Relaxed structures: Pm-3m KMgF3(100) on P-4m2 AlGaAs2(001) [zincblende (100)]

2 cells of KMgF3(100) on 2 of AlGaAs2(001), with [01-1] along [110]; the film is strained by +1.2% and +1.2% in the plane and −0.4% along its normal. The learned potential PET-MAD placed the film on the substrate, for up to three pairs of terminations. DFT then relaxed up to 6 Å on each side of the interface, with the rest of the substrate held and the rest of the film rigid, and the same atoms of each slab alone.

The interface (8 Al, 16 As, 30 F, 8 Ga, 10 K and 10 Mg atoms), relaxed in r2SCAN+rVV10:
82
Lattice="3.9959 3.9959 0 -3.9959 3.9959 0 0 0 53.76" pbc="T T F"
Ga 0 0 6.606
As -0.003 2.283 6.655
As 0 5.709 6.658
Al -1.999 5.991 8.15
Al 1.997 5.99 8.152
As -2.003 3.994 9.588
As 2.004 3.992 9.587
Ga 0 0 11.001
Ga 0 3.996 11.001
As 0 1.998 12.422
As 0 5.994 12.422
Al -1.998 1.998 13.837
Al 1.998 1.998 13.837
As -1.998 3.996 15.252
As 1.998 3.996 15.252
Ga 0 0 16.673
Ga 0 3.996 16.673
As 0 1.998 18.094
As 0 5.994 18.094
Al -1.998 1.998 19.509
Al 1.998 1.998 19.509
As -1.998 3.996 20.924
As 1.998 3.996 20.924
Ga 0 0.001 22.344
Ga 0 3.997 22.33
As 0 2.01 23.747
As 0 5.985 23.747
Al -1.998 2 25.167
Al 1.998 2.001 25.166
As -2.271 3.999 26.62
As 2.27 3.999 26.62
Ga 0 3.999 27.104
F -0.001 4.01 29.125
F -1.998 2.012 29.487
F 1.997 2.012 29.487
Mg -2.096 4.01 29.47
Mg 2.094 4.01 29.47
F -0.001 0.015 29.676
K 0 2.02 31.416
F -1.865 4.011 31.413
F 1.863 4.011 31.413
K -0.002 6.001 31.416
F -0.001 0.015 33.331
F -1.999 2.014 33.381
F 1.997 2.014 33.381
Mg -1.988 4.012 33.387
F -0.001 4.012 33.435
Mg 1.987 4.012 33.387
K -0.001 2.014 35.358
F -1.999 4.012 35.358
F 1.997 4.012 35.358
K -0.001 6.01 35.358
F -0.001 0.016 37.325
F -1.999 2.014 37.325
F 1.997 2.014 37.325
Mg -1.999 4.012 37.325
F -0.001 4.012 37.325
Mg 1.997 4.012 37.325
K -0.001 2.014 39.291
F -1.999 4.012 39.291
F 1.997 4.012 39.291
K -0.001 6.01 39.291
F -0.001 0.016 41.258
F -1.999 2.014 41.258
F 1.997 2.014 41.258
Mg -1.999 4.012 41.258
F -0.001 4.012 41.258
Mg 1.997 4.012 41.258
K -0.004 2.01 43.217
F -2 4.012 43.232
F 1.996 4.012 43.232
K -0.004 6.006 43.217
F -0.002 0.016 45.195
F -1.999 2.014 45.196
F 1.997 2.014 45.196
Mg -2.002 4.012 45.213
F -0.002 4.012 45.195
Mg 1.994 4.012 45.213
K -0.002 2.013 47.09
K -0.001 6.009 47.09
F -2.002 4.013 47.179
F 1.994 4.013 47.179

The strained slab of Pm-3m KMgF3(100) alone (30 F, 10 K and 10 Mg atoms), relaxed in r2SCAN+rVV10:
50
Lattice="3.9959 3.9959 0 -3.9959 3.9959 0 0 0 32" pbc="T T F"
F -0.001 0.022 7.108
F -2.001 2.019 7.1
F 1.994 2.02 7.1
F -0.001 4.017 7.102
Mg -1.999 4.018 7.212
Mg 1.996 4.018 7.212
K 0 2.017 9.08
F -1.997 4.017 9.141
F 1.995 4.017 9.141
K -0.001 6.017 9.084
F 0 0.019 11.101
F -1.998 2.018 11.104
F 1.996 2.018 11.104
Mg -1.997 4.017 11.112
F 0 4.018 11.104
Mg 1.998 4.017 11.112
K 0.001 2.018 13.079
F -1.997 4.016 13.079
F 1.999 4.016 13.079
K 0.001 6.014 13.079
F 0.001 0.02 15.046
F -1.997 2.018 15.046
F 1.999 2.018 15.046
Mg -1.997 4.016 15.046
F 0.001 4.016 15.046
Mg 1.999 4.016 15.046
K 0.001 2.018 17.013
F -1.997 4.016 17.013
F 1.999 4.016 17.013
K 0.001 6.014 17.013
F 0.001 0.02 18.979
F -1.997 2.018 18.979
F 1.999 2.018 18.979
Mg -1.997 4.016 18.979
F 0.001 4.016 18.979
Mg 1.999 4.016 18.979
K -0.002 2.014 20.938
K -0.002 6.01 20.938
F -1.998 4.016 20.953
F 1.998 4.016 20.953
F 0 0.02 22.917
F -1.997 2.018 22.917
F 1.998 2.018 22.917
Mg -2 4.016 22.934
F 0 4.016 22.917
Mg 1.996 4.016 22.934
K 0 2.017 24.811
K 0 6.013 24.811
F -2 4.017 24.9
F 1.996 4.017 24.9

The interface (8 Al, 16 As, 30 F, 8 Ga, 10 K and 10 Mg atoms), relaxed in r2SCAN+rVV10:
82
Lattice="3.9959 3.9959 0 -3.9959 3.9959 0 0 0 53.76" pbc="T T F"
Ga 0 0 6.559
As -0.003 2.283 6.607
As 0 5.709 6.61
Al -1.999 5.991 8.102
Al 1.997 5.99 8.104
As -2.003 3.994 9.54
As 2.004 3.992 9.54
Ga 0 0 10.953
Ga 0 3.996 10.953
As 0 1.998 12.374
As 0 5.994 12.374
Al -1.998 1.998 13.789
Al 1.998 1.998 13.789
As -1.998 3.996 15.204
As 1.998 3.996 15.204
Ga 0 0 16.625
Ga 0 3.996 16.625
As 0 1.998 18.046
As 0 5.994 18.046
Al -1.998 1.998 19.461
Al 1.998 1.998 19.461
As -1.998 3.996 20.876
As 1.998 3.996 20.876
Ga 0 3.994 22.292
Ga 0 7.99 22.294
As 0 1.997 23.707
As 0 5.991 23.706
Al -1.997 5.989 25.123
Al 1.997 5.989 25.123
As -2.263 3.991 26.61
As 2.263 3.991 26.61
Ga 0 3.986 27.133
F -0.001 3.968 29.275
K -2.001 5.967 29.466
K 2 5.967 29.466
F -0.001 7.959 29.505
F -0.001 1.991 31.4
F -1.976 3.966 31.408
Mg -0.001 3.966 31.404
F 1.974 3.966 31.408
F -0.001 5.941 31.401
Mg -0.001 7.962 31.393
F -0.001 3.965 33.379
K -1.999 5.963 33.376
K 1.997 5.963 33.376
F -0.001 7.961 33.368
F -0.001 1.967 35.346
F -1.999 3.965 35.346
Mg -0.001 3.965 35.346
F 1.997 3.965 35.346
F -0.001 5.963 35.346
Mg -0.001 7.961 35.346
F -0.001 3.965 37.313
K -1.999 5.963 37.313
K 1.997 5.963 37.313
F -0.001 7.961 37.313
F -0.001 1.967 39.28
F -1.999 3.965 39.28
Mg -0.001 3.965 39.28
F 1.997 3.965 39.28
F -0.001 5.963 39.28
Mg -0.001 7.961 39.28
F -0.001 3.965 41.246
K -1.999 5.963 41.246
K 1.997 5.963 41.246
F -0.001 7.961 41.246
F -0.003 1.967 43.222
F -2 3.965 43.224
Mg 0 3.967 43.213
F 1.996 3.965 43.224
F -0.003 5.963 43.222
Mg 0 7.963 43.213
F -0.003 3.965 45.184
K -2.001 5.962 45.244
K 1.995 5.962 45.244
F -0.003 7.961 45.184
Mg -0.004 3.964 47.113
Mg -0.003 7.96 47.113
F -0.007 1.966 47.224
F -2.002 3.965 47.221
F 1.994 3.965 47.221
F -0.007 5.962 47.224

The strained slab of Pm-3m KMgF3(100) alone (30 F, 10 K and 10 Mg atoms), relaxed in r2SCAN+rVV10:
50
Lattice="3.9959 3.9959 0 -3.9959 3.9959 0 0 0 32" pbc="T T F"
F -0.002 3.957 7.102
F -0.002 7.953 7.102
K -1.999 5.954 7.191
K 1.996 5.954 7.191
F -0.002 1.959 9.087
F -2 3.956 9.087
Mg -0.002 3.957 9.062
F 1.996 3.956 9.087
F -0.002 5.955 9.087
Mg -0.002 7.953 9.062
F -0.001 3.957 11.048
F -0.001 7.953 11.048
K -1.999 5.954 11.062
K 1.997 5.954 11.062
F 0 1.959 13.022
F -1.998 3.957 13.022
Mg 0 3.957 13.022
F 1.998 3.957 13.022
F 0 5.955 13.022
Mg 0 7.953 13.022
F 0 3.957 14.989
K -1.998 5.955 14.989
K 1.998 5.955 14.989
F 0 7.953 14.989
F 0 1.959 16.955
F -1.998 3.957 16.955
Mg 0 3.957 16.955
F 1.998 3.957 16.955
F 0 5.955 16.955
Mg 0 7.953 16.955
F 0 3.957 18.922
K -1.998 5.955 18.922
K 1.998 5.955 18.922
F 0 7.953 18.922
F -0.003 1.959 20.898
F -2 3.957 20.9
Mg 0 3.959 20.889
F 1.996 3.957 20.9
F -0.003 5.955 20.898
Mg 0 7.955 20.889
F -0.003 3.957 22.86
K -2.001 5.954 22.92
K 1.995 5.954 22.92
F -0.003 7.953 22.86
Mg -0.003 3.956 24.789
Mg -0.003 7.952 24.789
F -0.007 1.958 24.9
F -2.001 3.957 24.897
F 1.995 3.957 24.897
F -0.007 5.954 24.9
